Relaxed surfaces of Fe2S3O12 (P21/c)

Miller indices refer to the conventional cell with roughly a = 8.3 Å, b = 8.2 Å, c = 14.1 Å, beta = 125.0°. A slab's termination, or an adsorbate's site, needn't be the most stable one. Unless it was free, the lattice is the bulk crystal's, which may come from another functional.

A (001) slab (8 Fe, 48 O and 12 S atoms), relaxed in r2SCAN+U with the first 32 atoms held:
68
Lattice="8.3278 0 0 0 8.5863 0 0 0 25.5537" pbc="T T F"
O 5.207 7.815 8.948
O 2.296 3.662 9.199
O 1.442 7.106 9.212
O 0.377 1.153 9.332
O 7.525 3.203 9.467
O 7.76 5.926 9.79
O 4.609 3.331 9.865
Fe 2.029 0.291 9.971
Fe 6.21 4.588 9.955
S 3.2 3.298 10.307
S 4.974 7.558 10.375
O 5.165 6.122 10.663
O 3.585 7.887 10.725
O 2.851 1.948 10.78
O 5.903 8.385 11.172
O 3.03 4.268 11.398
O 1.053 8.562 11.66
O 6.508 4.091 11.886
O 0.499 3.594 12.333
O 1.232 6.241 12.278
O 7.246 1.829 12.395
S 7.436 3.265 12.683
S 0.884 7.591 12.751
Fe 6.201 0.295 13.103
Fe 2.054 4.584 13.087
O 7.802 7.624 13.193
O 4.651 1.633 13.268
O 4.886 7.496 13.591
O 3.706 5.446 13.726
O 2.641 2.813 13.846
O 1.787 7.955 13.859
O 7.204 3.522 14.11
O 5.379 4.381 5.761
O 2.271 0.303 6.065
O 5.364 6.708 6.423
O 4.616 0.761 6.555
O 3.057 2.549 6.601
S 5.036 5.285 6.799
S 3.176 1.06 6.859
O 3.546 5.28 7.106
Fe 6.038 8.288 7.336
O 0.47 2.709 7.449
Fe 2.088 4.013 7.365
O 0.67 5.389 7.724
O 6.804 1.481 7.901
O 7.777 7.428 7.858
O 5.76 5.017 8.075
O 3.001 0.859 8.327
S 7.968 2.145 8.525
S 0.236 6.458 8.653
S 3.846 2.165 14.404
S 4.442 6.438 14.534
O 1.079 5.149 14.728
O 6.649 0.722 14.983
O 4.637 3.131 15.201
O 5.605 5.776 15.16
O 3.409 1.097 15.332
O 3.61 7.003 15.608
Fe 6.373 3.993 15.722
Fe 1.996 8.306 15.693
O 0.537 0.993 15.946
S 0.908 5.355 16.197
S 7.375 0.99 16.258
O 1.01 6.847 16.445
O 7.801 5.038 16.508
O 7.037 2.409 16.64
O 1.826 4.613 16.99
O 7.039 0.081 17.295

A (001) slab with H2O added as an adsorbate (8 Fe, 2 H, 49 O and 12 S atoms), relaxed in r2SCAN+U with the first 21 atoms held:
71
Lattice="8.3278 0 0 0 8.5863 0 0 0 25.5537" pbc="T T F"
O 5.379 4.381 5.76
O 2.271 0.303 6.064
O 5.364 6.708 6.422
O 4.616 0.761 6.555
O 3.057 2.549 6.6
S 5.036 5.285 6.798
S 3.176 1.06 6.858
O 3.546 5.28 7.106
Fe 6.038 8.288 7.335
O 0.47 2.709 7.448
Fe 2.088 4.013 7.365
O 0.67 5.389 7.724
O 6.804 1.481 7.9
O 7.777 7.428 7.857
O 5.76 5.017 8.074
O 3.001 0.859 8.327
S 7.968 2.145 8.524
S 0.236 6.458 8.652
O 5.207 7.815 8.948
O 2.296 3.662 9.198
O 1.442 7.106 9.211
O 0.386 1.174 9.331
O 7.484 3.19 9.441
O 7.765 5.913 9.765
Fe 2.044 0.301 9.91
O 4.58 3.331 9.939
Fe 6.184 4.602 9.898
S 3.169 3.313 10.363
S 4.975 7.578 10.405
O 5.187 6.147 10.687
O 3.572 7.888 10.714
O 2.786 1.974 10.833
O 5.868 8.421 11.211
O 2.955 4.309 11.418
O 0.9 8.423 11.463
O 6.522 4.063 11.822
O 0.516 3.601 12.323
O 7.264 1.822 12.452
O 1.247 6.276 12.528
S 7.451 3.269 12.631
S 0.856 7.68 12.716
Fe 6.212 0.3 13.25
Fe 2.043 4.574 13.211
O 7.796 7.701 13.221
O 4.716 1.622 13.446
O 1.793 8.347 13.649
O 4.972 7.435 13.716
O 2.697 2.794 13.843
O 3.727 5.435 13.76
O 7.196 3.616 14.051
S 3.855 2.187 14.506
S 4.395 6.426 14.622
O 1.286 4.695 15.04
O 6.555 0.6 15.201
O 4.597 3.194 15.295
O 5.473 5.774 15.392
O 3.397 1.159 15.455
O 3.457 7.031 15.574
Fe 1.929 8.415 15.614
O 0.509 1.218 15.733
Fe 6.354 4.006 15.676
O 0.61 6.922 15.652
S 0.784 5.531 16.166
S 7.447 1.079 16.292
O 7.75 5.038 16.521
O 6.979 2.454 16.666
O 1.645 5.487 17.317
O 7.436 0.227 17.447
O 1.901 8.223 17.668
H 1.983 7.26 17.84
H 0.982 8.446 17.925

A (001) slab with H2O added as an adsorbate (8 Fe, 2 H, 49 O and 12 S atoms), relaxed in r2SCAN+U with the first 21 atoms held:
71
Lattice="8.3278 0 0 0 8.5863 0 0 0 25.5537" pbc="T T F"
O 5.379 4.381 5.76
O 2.271 0.303 6.064
O 5.364 6.708 6.422
O 4.616 0.761 6.555
O 3.057 2.549 6.6
S 5.036 5.285 6.798
S 3.176 1.06 6.858
O 3.546 5.28 7.106
Fe 6.038 8.288 7.335
O 0.47 2.709 7.448
Fe 2.088 4.013 7.365
O 0.67 5.389 7.724
O 6.804 1.481 7.9
O 7.777 7.428 7.857
O 5.76 5.017 8.074
O 3.001 0.859 8.327
S 7.968 2.145 8.524
S 0.236 6.458 8.652
O 5.207 7.815 8.948
O 2.296 3.662 9.198
O 1.442 7.106 9.211
O 0.385 1.171 9.329
O 7.487 3.189 9.445
O 7.764 5.916 9.764
Fe 2.041 0.299 9.908
O 4.593 3.32 9.916
Fe 6.194 4.601 9.915
S 3.185 3.297 10.346
S 4.971 7.578 10.399
O 5.192 6.152 10.69
O 3.568 7.882 10.711
O 2.803 1.961 10.817
O 5.866 8.441 11.182
O 2.988 4.28 11.415
O 0.94 8.528 11.533
O 6.54 4.13 11.866
O 1.229 6.232 12.228
O 7.193 1.849 12.394
O 0.505 3.562 12.384
S 0.823 7.579 12.636
S 7.42 3.279 12.682
Fe 2.038 4.587 13.147
O 7.77 7.587 13.144
Fe 6.194 0.327 13.178
O 4.623 1.643 13.44
O 4.911 7.486 13.597
O 3.729 5.438 13.722
O 1.766 8.045 13.701
O 2.638 2.859 14.001
O 7.152 3.544 14.105
S 4.488 6.417 14.52
S 3.823 2.183 14.555
O 1.073 5.188 14.735
O 6.662 0.658 15.034
O 5.674 5.779 15.105
O 4.614 3.121 15.372
O 3.367 1.102 15.464
O 3.64 6.974 15.598
Fe 2.008 8.264 15.558
Fe 6.381 3.986 15.847
O 0.57 0.942 15.926
S 0.976 5.367 16.215
S 7.428 0.946 16.284
O 1.058 6.853 16.465
O 7.913 4.991 16.601
O 7.111 2.359 16.661
O 1.978 4.648 16.94
O 7.11 0.036 17.33
H 4.307 4.517 17.374
O 5.265 4.529 17.543
H 5.483 5.417 17.854

A (001) slab with NH3 added as an adsorbate (8 Fe, 3 H, 1 N, 48 O and 12 S atoms), relaxed in r2SCAN+U with the first 21 atoms held:
72
Lattice="8.3278 0 0 0 8.5863 0 0 0 25.5537" pbc="T T F"
O 5.379 4.381 5.76
O 2.271 0.303 6.064
O 5.364 6.708 6.422
O 4.616 0.761 6.555
O 3.057 2.549 6.6
S 5.036 5.285 6.798
S 3.176 1.06 6.858
O 3.546 5.28 7.106
Fe 6.038 8.288 7.335
O 0.47 2.709 7.448
Fe 2.088 4.013 7.365
O 0.67 5.389 7.724
O 6.804 1.481 7.9
O 7.777 7.428 7.857
O 5.76 5.017 8.074
O 3.001 0.859 8.327
S 7.968 2.145 8.524
S 0.236 6.458 8.652
O 5.207 7.815 8.948
O 2.296 3.662 9.198
O 1.442 7.106 9.211
O 0.381 1.172 9.338
O 7.487 3.192 9.441
O 7.763 5.915 9.763
Fe 2.036 0.307 9.936
O 4.6 3.334 9.905
Fe 6.194 4.603 9.902
S 3.193 3.315 10.345
S 4.971 7.57 10.392
O 5.2 6.15 10.693
O 3.578 7.881 10.717
O 2.821 1.98 10.823
O 5.883 8.437 11.16
O 3.003 4.319 11.395
O 1.061 8.584 11.629
O 6.555 4.106 11.856
O 7.281 1.817 12.293
O 0.555 3.585 12.274
O 1.241 6.29 12.312
S 7.494 3.243 12.581
S 0.908 7.66 12.763
Fe 6.218 0.318 13.094
Fe 2.046 4.658 13.134
O 7.806 7.687 13.179
O 4.737 1.751 13.345
O 4.922 7.526 13.607
O 3.753 5.471 13.696
O 2.697 2.901 13.891
O 1.782 8.06 13.86
O 7.279 3.44 14.042
S 3.893 2.256 14.45
S 4.485 6.449 14.517
O 1.066 5.123 14.779
O 6.535 0.639 15.062
O 5.706 5.804 15.079
O 4.655 3.261 15.252
O 3.503 1.192 15.37
Fe 6.392 4.039 15.578
O 3.683 6.95 15.622
O 0.488 1.181 15.69
Fe 2.159 8.371 15.905
S 7.433 1.114 16.12
S 0.844 5.416 16.223
O 0.754 6.913 16.36
O 7.782 4.934 16.556
O 6.926 2.369 16.683
O 1.821 4.836 17.081
H 7.837 7.884 17.064
O 7.309 0.111 17.295
N 2.447 0.089 17.751
H 2.958 0.875 18.134
H 2.132 8.073 18.502

A (001) slab with NH3 added as an adsorbate (8 Fe, 3 H, 1 N, 48 O and 12 S atoms), relaxed in r2SCAN+U with the first 21 atoms held:
72
Lattice="8.3278 0 0 0 8.5863 0 0 0 25.5537" pbc="T T F"
O 5.379 4.381 5.76
O 2.271 0.303 6.064
O 5.364 6.708 6.422
O 4.616 0.761 6.555
O 3.057 2.549 6.6
S 5.036 5.285 6.798
S 3.176 1.06 6.858
O 3.546 5.28 7.106
Fe 6.038 8.288 7.335
O 0.47 2.709 7.448
Fe 2.088 4.013 7.365
O 0.67 5.389 7.724
O 6.804 1.481 7.9
O 7.777 7.428 7.857
O 5.76 5.017 8.074
O 3.001 0.859 8.327
S 7.968 2.145 8.524
S 0.236 6.458 8.652
O 5.207 7.815 8.948
O 2.296 3.662 9.198
O 1.442 7.106 9.211
O 0.385 1.17 9.328
O 7.488 3.189 9.445
O 7.764 5.916 9.764
Fe 2.041 0.299 9.908
O 4.593 3.318 9.915
Fe 6.195 4.6 9.916
S 3.186 3.297 10.346
S 4.971 7.577 10.398
O 5.19 6.151 10.689
O 3.568 7.883 10.712
O 2.802 1.961 10.818
O 5.867 8.438 11.183
O 2.99 4.282 11.414
O 0.931 8.526 11.527
O 6.537 4.123 11.866
O 1.231 6.234 12.23
O 7.195 1.847 12.408
O 0.504 3.564 12.381
S 0.821 7.58 12.634
S 7.42 3.281 12.688
Fe 2.039 4.584 13.145
O 7.771 7.588 13.149
Fe 6.191 0.324 13.178
O 4.606 1.613 13.428
O 4.928 7.468 13.603
O 3.734 5.429 13.732
O 1.765 8.056 13.694
O 2.634 2.851 13.985
O 7.157 3.555 14.108
S 3.818 2.174 14.543
S 4.482 6.414 14.53
O 1.091 5.193 14.737
O 6.646 0.655 15.045
O 5.654 5.78 15.149
O 4.62 3.108 15.347
O 3.353 1.105 15.465
O 3.625 6.985 15.592
Fe 1.998 8.266 15.551
O 0.556 0.941 15.935
Fe 6.373 3.996 15.86
S 0.991 5.367 16.217
S 7.415 0.94 16.293
O 1.062 6.855 16.47
O 7.935 4.979 16.605
O 7.091 2.348 16.686
O 1.997 4.654 16.944
O 7.101 0.024 17.339
H 4.311 4.57 17.431
N 5.312 4.526 17.622
H 5.62 5.443 17.93
H 5.467 3.864 18.374

A (001) slab with NH3 added as an adsorbate (8 Fe, 3 H, 1 N, 48 O and 12 S atoms), relaxed in r2SCAN+U with the first 21 atoms held:
72
Lattice="8.3278 0 0 0 8.5863 0 0 0 25.5537" pbc="T T F"
O 5.379 4.381 5.76
O 2.271 0.303 6.064
O 5.364 6.708 6.422
O 4.616 0.761 6.555
O 3.057 2.549 6.6
S 5.036 5.285 6.798
S 3.176 1.06 6.858
O 3.546 5.28 7.106
Fe 6.038 8.288 7.335
O 0.47 2.709 7.448
Fe 2.088 4.013 7.365
O 0.67 5.389 7.724
O 6.804 1.481 7.9
O 7.777 7.428 7.857
O 5.76 5.017 8.074
O 3.001 0.859 8.327
S 7.968 2.145 8.524
S 0.236 6.458 8.652
O 5.207 7.815 8.948
O 2.296 3.662 9.198
O 1.442 7.106 9.211
O 0.385 1.174 9.332
O 7.485 3.19 9.441
O 7.765 5.914 9.765
Fe 2.043 0.3 9.912
O 4.584 3.326 9.929
Fe 6.186 4.601 9.898
S 3.175 3.309 10.357
S 4.975 7.575 10.403
O 5.184 6.144 10.684
O 3.574 7.889 10.716
O 2.791 1.973 10.829
O 5.874 8.415 11.206
O 2.969 4.306 11.413
O 0.914 8.449 11.487
O 6.528 4.068 11.826
O 0.524 3.588 12.304
O 7.26 1.816 12.418
O 1.255 6.274 12.485
S 7.459 3.258 12.616
S 0.867 7.673 12.722
Fe 6.216 0.296 13.23
Fe 2.046 4.578 13.19
O 7.808 7.686 13.233
O 4.701 1.614 13.434
O 4.979 7.426 13.691
O 1.801 8.303 13.678
O 3.736 5.425 13.753
O 2.689 2.798 13.855
O 7.217 3.58 14.043
S 3.855 2.187 14.5
S 4.414 6.417 14.603
O 1.246 4.754 14.981
O 6.552 0.62 15.165
O 4.608 3.194 15.28
O 5.508 5.767 15.357
O 3.402 1.166 15.462
O 3.493 7.019 15.572
Fe 6.372 4 15.657
Fe 1.935 8.404 15.65
O 0.493 1.186 15.796
O 0.643 6.932 15.814
S 0.807 5.494 16.196
S 7.409 1.062 16.301
O 7.764 5.011 16.538
O 6.958 2.447 16.669
O 1.699 5.324 17.304
O 7.315 0.204 17.442
N 2.139 8.28 17.748
H 2.284 7.293 17.965
H 2.889 0.243 18.151
H 1.251 8.563 18.157

A (001) slab (8 Fe, 48 O and 12 S atoms), relaxed in r2SCAN+U with the first 21 atoms held:
68
Lattice="8.3278 0 0 0 8.5863 0 0 0 25.5537" pbc="T T F"
O 5.379 4.381 5.76
O 2.271 0.303 6.064
O 5.364 6.708 6.422
O 4.616 0.761 6.555
O 3.057 2.549 6.6
S 5.036 5.285 6.798
S 3.176 1.06 6.858
O 3.546 5.28 7.106
Fe 6.038 8.288 7.335
O 0.47 2.709 7.448
Fe 2.088 4.013 7.365
O 0.67 5.389 7.724
O 6.804 1.481 7.9
O 7.777 7.428 7.857
O 5.76 5.017 8.074
O 3.001 0.859 8.327
S 7.968 2.145 8.524
S 0.236 6.458 8.652
O 5.207 7.815 8.948
O 2.296 3.662 9.198
O 1.442 7.106 9.211
O 0.384 1.171 9.33
O 7.488 3.19 9.442
O 7.762 5.916 9.763
Fe 2.04 0.3 9.91
O 4.594 3.315 9.909
Fe 6.191 4.6 9.901
S 3.188 3.297 10.346
S 4.963 7.565 10.397
O 5.176 6.135 10.676
O 3.561 7.872 10.707
O 2.805 1.961 10.817
O 5.854 8.409 11.204
O 3 4.28 11.418
O 0.944 8.531 11.535
O 6.557 4.111 11.835
O 1.271 6.247 12.239
O 7.194 1.818 12.348
O 0.533 3.528 12.317
S 7.452 3.242 12.611
S 0.838 7.587 12.645
O 7.779 7.57 13.139
Fe 6.197 0.293 13.202
Fe 2.043 4.585 13.156
O 4.618 1.588 13.458
O 5.012 7.398 13.715
O 1.756 8.084 13.716
O 3.721 5.425 13.783
O 2.665 2.861 13.998
O 7.207 3.517 14.045
S 3.834 2.17 14.569
S 4.448 6.387 14.628
O 1.037 5.18 14.702
O 6.707 0.719 15.018
O 5.539 5.707 15.349
O 4.658 3.105 15.36
O 3.355 1.121 15.496
O 3.561 7.008 15.623
Fe 1.971 8.289 15.589
Fe 6.429 3.953 15.7
O 0.574 1.003 15.979
S 0.907 5.378 16.186
S 7.426 0.992 16.303
O 0.965 6.871 16.404
O 7.826 5.013 16.528
O 7.085 2.406 16.674
O 1.878 4.665 16.938
O 7.079 0.079 17.331

A (001) slab (8 Fe, 48 O and 12 S atoms), relaxed in r2SCAN+U with the first 26 atoms held:
68
Lattice="8.3278 0 0 0 8.5863 0 0 0 25.5537" pbc="T T F"
O 0.377 1.153 10.58
O 7.525 3.203 10.715
O 7.76 5.926 11.038
O 4.609 3.331 11.112
Fe 2.029 0.291 11.219
Fe 6.21 4.588 11.203
S 3.2 3.298 11.555
S 4.974 7.558 11.623
O 5.165 6.122 11.91
O 2.851 1.948 12.028
O 3.585 7.887 11.973
O 5.903 8.385 12.419
O 3.03 4.268 12.646
O 1.053 8.562 12.907
O 6.508 4.091 13.134
O 1.232 6.241 13.526
O 7.246 1.829 13.643
O 0.499 3.594 13.581
S 7.436 3.265 13.931
S 0.884 7.591 13.999
Fe 2.054 4.584 14.335
Fe 6.201 0.295 14.351
O 7.802 7.624 14.441
O 4.651 1.633 14.516
O 4.886 7.496 14.838
O 3.706 5.446 14.973
O 5.347 4.382 7.019
O 2.247 0.334 7.318
O 5.334 6.712 7.672
O 4.599 0.766 7.797
O 3.06 2.569 7.869
S 3.164 1.077 8.111
S 5.014 5.29 8.058
O 3.529 5.286 8.384
Fe 2.07 4.017 8.637
Fe 6.012 8.292 8.584
O 0.469 2.707 8.7
O 0.646 5.389 8.959
O 7.728 7.41 9.089
O 6.8 1.481 9.152
O 5.755 5.027 9.326
O 2.998 0.869 9.58
S 7.965 2.142 9.775
S 0.21 6.46 9.884
O 5.173 7.825 10.199
O 1.407 7.134 10.413
O 2.269 3.706 10.488
O 2.676 2.841 15.14
O 1.814 7.999 15.066
O 7.238 3.532 15.354
S 3.874 2.167 15.67
S 4.446 6.435 15.779
O 1.086 5.162 15.974
O 6.655 0.733 16.228
O 5.611 5.774 16.402
O 4.683 3.117 16.465
O 3.438 1.095 16.594
O 3.614 7 16.854
Fe 2.013 8.31 16.917
Fe 6.399 3.999 16.97
O 0.554 0.993 17.169
S 0.919 5.37 17.443
S 7.397 0.997 17.496
O 1.023 6.862 17.685
O 7.811 5.059 17.757
O 7.077 2.419 17.882
O 1.836 4.627 18.236
O 7.064 0.089 18.535

A (10-1) slab (16 Fe, 96 O and 24 S atoms), relaxed in r2SCAN+U:
136
Lattice="8.5863 0 0 0 11.676 0 0 0 31.8496" pbc="T T F"
O 1.162 1.212 7.124
O 3.689 9.632 7.074
O 2.999 4.639 7.459
O 0.8 5.607 8.034
S 2.251 5.419 8.381
S 3.363 10.008 8.399
S 0.994 1.63 8.466
O 0.131 2.836 8.617
O 2.897 6.781 8.584
O 1.885 9.933 8.662
O 3.801 11.405 8.722
O 2.282 1.966 9.165
O 0.327 0.563 9.32
O 4.042 9.151 9.441
Fe 0.115 4.506 9.647
Fe 3.942 1.29 9.823
O 2.102 4.8 9.758
O 5.007 5.429 9.83
Fe 4.323 7.274 9.787
O 8.449 8.569 9.94
Fe 0.526 10.438 9.925
O 4.482 3.121 10.183
O 5.816 0.666 10.314
O 6.758 3.858 10.257
O 7.994 6.253 10.365
O 6.193 7.862 10.429
S 5.387 4.217 10.592
S 7.617 7.619 10.725
O 7.536 10.839 11.092
O 0.526 3.547 11.397
O 3.236 7.046 11.368
O 1.81 10.579 11.391
S 6.472 0.093 11.497
O 3.288 0.812 11.575
O 5.223 4.464 12.051
O 7.857 7.838 12.171
S 2.265 0.008 12.272
O 7.006 1.205 12.318
O 5.49 10.978 12.267
O 1.151 0.893 12.606
S 1.018 4.014 12.689
O 2.485 3.803 12.76
O 0.74 5.453 12.845
S 3.308 7.517 12.77
O 4.258 8.638 12.827
O 1.976 7.963 13.188
O 2.847 11.101 13.482
O 3.785 6.417 13.624
O 0.324 3.261 13.759
Fe 4.068 4.431 13.765
Fe 0.244 7.111 13.794
Fe 8.278 1.347 13.887
Fe 4.649 10.268 13.895
O 4.518 2.477 14.089
O 7.957 11.048 14.081
O 7.102 6.436 14.464
O 6.282 9.42 14.632
O 0.018 8.837 14.744
O 5.117 0.27 14.855
O 6.754 2.025 14.942
S 7.632 9.912 14.96
S 5.314 1.71 15.07
O 5.461 4.837 15.107
O 2.759 4.597 15.399
O 1.147 6.413 15.448
O 3.684 9.384 15.414
O 0.911 1.113 15.476
S 6.453 5.799 15.63
S 2.133 5.646 16.219
O 4.902 2.061 16.436
O 7.439 5.033 16.402
O 7.675 10.332 16.374
O 5.827 6.849 16.451
O 3.125 6.608 16.742
S 3.272 9.736 16.78
S 0.954 1.533 16.89
O 1.833 9.42 16.908
O 3.469 11.176 16.995
O 8.568 2.609 17.105
O 2.304 2.026 17.218
O 1.484 5.01 17.385
O 0.629 0.398 17.769
O 4.068 8.969 17.76
Fe 3.937 1.177 17.954
Fe 0.308 10.099 17.963
Fe 8.343 4.334 18.056
Fe 4.518 7.015 18.085
O 8.262 8.185 18.091
O 4.801 5.029 18.225
O 5.739 0.345 18.368
O 6.61 3.483 18.662
O 4.328 2.808 19.023
O 7.846 5.992 19.004
S 5.278 3.929 19.079
O 6.101 7.643 19.089
S 7.568 7.431 19.161
O 7.436 10.553 19.244
O 1.58 10.241 19.532
O 3.096 0.467 19.583
S 6.322 11.437 19.578
O 0.729 3.607 19.679
O 3.363 6.982 19.799
O 5.299 10.633 20.274
S 2.115 11.352 20.353
O 6.776 0.867 20.458
O 5.35 4.4 20.481
O 8.061 7.899 20.452
O 1.051 0.606 20.758
S 0.969 3.827 21.124
S 3.199 7.229 21.258
O 2.393 3.584 21.42
O 0.593 5.193 21.485
O 2.771 10.779 21.536
O 1.828 7.587 21.593
O 4.104 8.324 21.667
Fe 8.06 1.007 21.925
O 0.137 2.876 21.91
O 3.579 6.016 22.02
Fe 4.645 10.156 22.027
Fe 4.263 4.172 22.062
O 6.484 6.646 22.092
Fe 8.471 6.939 22.202
O 4.544 2.295 22.409
O 8.259 10.882 22.529
O 6.304 9.48 22.685
O 4.786 0.041 23.127
O 6.701 1.513 23.188
O 8.455 8.61 23.232
O 5.689 4.665 23.266
S 7.592 9.815 23.383
S 5.223 1.438 23.451
S 6.335 6.026 23.469
O 7.786 5.839 23.816
O 5.587 6.807 24.39
O 7.425 10.234 24.726
O 4.897 1.814 24.775

A (12-1) slab (24 Fe, 144 O and 36 S atoms), relaxed in r2SCAN+U with the first 93 atoms held:
204
Lattice="11.676 0 0 -0.2305 18.7371 0 0 0 28.0604" pbc="T T F"
O 0.354 0.62 11.479
S 11.551 6.923 11.489
O 11.322 3.315 11.824
S -0.105 15.749 11.813
O 3.513 14.808 12.053
S 9.899 3.209 12.168
S 4.004 7.935 12.248
O 8.788 10.377 12.173
O 2.586 0.289 12.289
O 6.685 3.119 12.284
O 10.445 6.439 12.338
O 0.79 7.788 12.253
O 10.299 12.228 12.273
O 10.775 16.874 12.329
Fe 10.113 18.729 12.342
O 5.427 8.276 12.361
Fe 7.113 9.344 12.351
O 7.732 15.229 12.416
O 9.569 1.819 12.514
O 4.994 12.263 12.471
O 4.404 17.014 12.471
O 3.194 9.129 12.562
O 2.153 3.982 12.805
Fe 4.521 0.276 12.856
Fe 1.259 9.598 12.879
O 0.45 14.979 12.938
O 10.997 10.03 13.034
S 9.877 10.986 12.951
S 3.981 15.742 13.09
O 8.438 17.985 13.081
O 3.673 6.846 13.179
O 6.46 0.151 13.298
O 4.665 2.268 13.334
S 5.771 3.241 13.432
O 9.609 4.033 13.359
O 5.215 4.603 13.457
O 6.345 10.668 13.661
S 5.79 12.03 13.686
O 1.952 11.237 13.759
O 6.896 13.002 13.785
O 5.101 15.119 13.82
O 7.888 8.425 13.939
O 2.892 16.022 14.037
S 7.349 18.266 14.028
O 0.564 5.241 14.084
O 11.111 0.291 14.18
S 1.684 4.285 14.167
Fe 10.302 5.673 14.239
O 9.408 11.289 14.314
Fe 7.039 14.995 14.263
O 6.566 3.008 14.647
O 8.367 6.142 14.556
O 1.992 13.452 14.604
O 6.927 16.993 14.647
O 3.829 0.041 14.702
O 1.262 3.042 14.845
Fe 4.448 5.927 14.767
O 6.134 6.994 14.757
O 1.115 8.831 14.78
O 4.876 12.151 14.834
O 8.975 14.981 14.829
Fe 1.217 15.278 14.776
O 0.556 17.134 14.789
O 2.773 4.893 14.945
S 7.557 7.336 14.87
O 10.771 7.483 14.865
S 1.661 12.062 14.95
O 8.048 0.463 15.065
O 0.238 11.956 15.294
S 11.436 18.259 15.305
S 0.01 8.348 15.629
O 11.207 14.651 15.639
O 3.628 7.407 15.869
O 8.903 2.976 15.989
S 9.784 14.545 15.984
O 0.905 0.387 16.069
S 4.119 0.533 16.064
O 10.415 4.827 16.089
O 10.89 9.472 16.144
O 2.471 11.625 16.105
O 6.57 14.455 16.1
O 5.542 0.875 16.177
Fe 7.228 1.943 16.167
O 7.847 7.828 16.232
Fe 10.229 11.328 16.158
O 10.33 17.775 16.154
O 5.11 4.861 16.287
O 4.519 9.613 16.287
O 9.453 13.154 16.33
O 3.309 1.727 16.378
O 2.037 15.317 16.62
Fe 1.374 2.196 16.695
Fe 4.406 11.611 16.671
O 4.214 15.215 7.047
O 3.963 3.678 7.978
O 10.45 0.757 8.379
S 4.011 15.535 8.413
O 8.652 17.624 8.371
O 4.127 6.041 8.483
O 6.715 10.853 8.461
O 2.76 16.426 8.546
O 5.937 0.199 8.707
O 11.024 17.25 8.828
S 4.104 4.62 9.03
O 2.077 11.133 8.979
O 5.156 16.325 8.987
S 9.871 18.262 8.999
O 4.782 9.525 9.104
Fe 6.878 17.223 9.157
Fe 4.743 7.659 9.287
O 3.759 14.384 9.294
Fe 1.194 17.076 9.31
O 8.706 6.293 9.488
O 6.53 7.273 9.495
S 5.752 10.651 9.487
O 4.885 11.835 9.714
O 6.915 2.081 9.838
O 5.37 4.447 9.818
O 2.094 0.003 9.925
O 0.224 12.387 9.872
S 6.22 0.797 10.031
O 2.983 4.589 10.017
O 7.739 15.762 10.089
S 1.495 11.614 10.182
S 7.705 6.825 10.349
O 11.067 7.57 10.318
O 9.573 18.361 10.444
Fe 7.092 3.924 10.632
Fe 10.262 13.07 10.567
O 6.907 18.506 10.648
O 8.321 13.542 10.725
O 2.066 2.172 10.804
O 6.361 10.28 10.792
O 5.036 0.934 10.897
O 3.702 7.448 10.874
O 2.38 12.571 10.942
Fe 4.212 13.251 10.899
O 10.749 14.944 10.913
O 9.068 3.633 11.012
O 6.044 14.28 10.952
O 1.063 16.266 11.022
Fe 1.428 4.044 11.061
O 0.726 5.739 11.075
O 1.129 10.526 11.127
S 7.436 14.677 11.066
S 1.769 0.785 11.16
O 8.073 7.975 11.182
O 7.179 5.753 11.276
O 4.653 15.876 16.4
S 9.982 3.585 16.745
O 0.555 7.526 16.725
O 8.407 10.721 16.833
O 11.094 2.635 16.864
S 4.092 8.332 16.93
S 5.402 14.715 16.973
O 3.528 18.221 17.029
O 4.508 13.542 17.074
O 9.523 15.378 17.175
O 6.517 3.295 17.416
O 6.148 11.367 17.408
O 2.111 3.92 17.471
S 5.84 4.616 17.568
O 7.841 0.882 17.737
O 6.953 5.635 17.675
O 5.217 7.729 17.67
O 2.984 8.609 17.867
O 11.134 11.477 17.921
Fe 7.224 7.533 18.022
S 7.46 10.831 17.979
S 1.611 15.546 18.039
Fe 10.243 17.107 17.967
O 9.453 3.892 18.102
O 0.467 16.535 18.051
Fe 4.508 16.893 18.09
O 5.759 15.174 18.327
O 8.339 17.4 18.327
O 7.172 9.432 18.449
Fe 1.181 7.789 18.512
O 6.005 17.984 18.514
O 1.175 1.498 18.554
O 2.17 6.088 18.565
S 1.824 4.636 18.747
O 4.986 4.655 18.704
O 1.286 14.344 18.725
O 2.796 16.244 18.699
S 7.409 18.523 18.723
O 10.89 0.078 18.798
O 0.304 4.651 18.808
O 0.774 9.649 18.779
O 8.893 7.082 18.971
O 7.885 11.682 19.032
S 11.267 10.554 19.088
O 10.063 9.757 19.247
S 0.193 0.949 19.535
O 11.254 7.172 19.478
Fe 10.549 3.894 19.671
O 2.39 4.066 19.914
O 11.018 2.115 20.036
O 7.828 0.208 20.066
S 9.897 6.934 20.074
O -0.122 11.307 20.291
O 9.866 5.453 20.47
O 0.822 0.286 20.618
O 9.625 7.72 21.219
